Relaxed crystal structures

SrTi2O5 (Cmcm), relaxed in r2SCAN+U:
{"group": "Cmcm", "cell": {"a": 3.875, "b": 10.094, "c": 10.026}, "sites": [["Sr", "4c", 0, 0.075, 0.25], ["Ti", "8f", 0, 0.3615, 0.0588], ["O", "4c", 0, 0.318, 0.25], ["O", "8f", 0, 0.1737, 0.5317], ["O", "8f", 0, 0.4582, 0.6104]]}
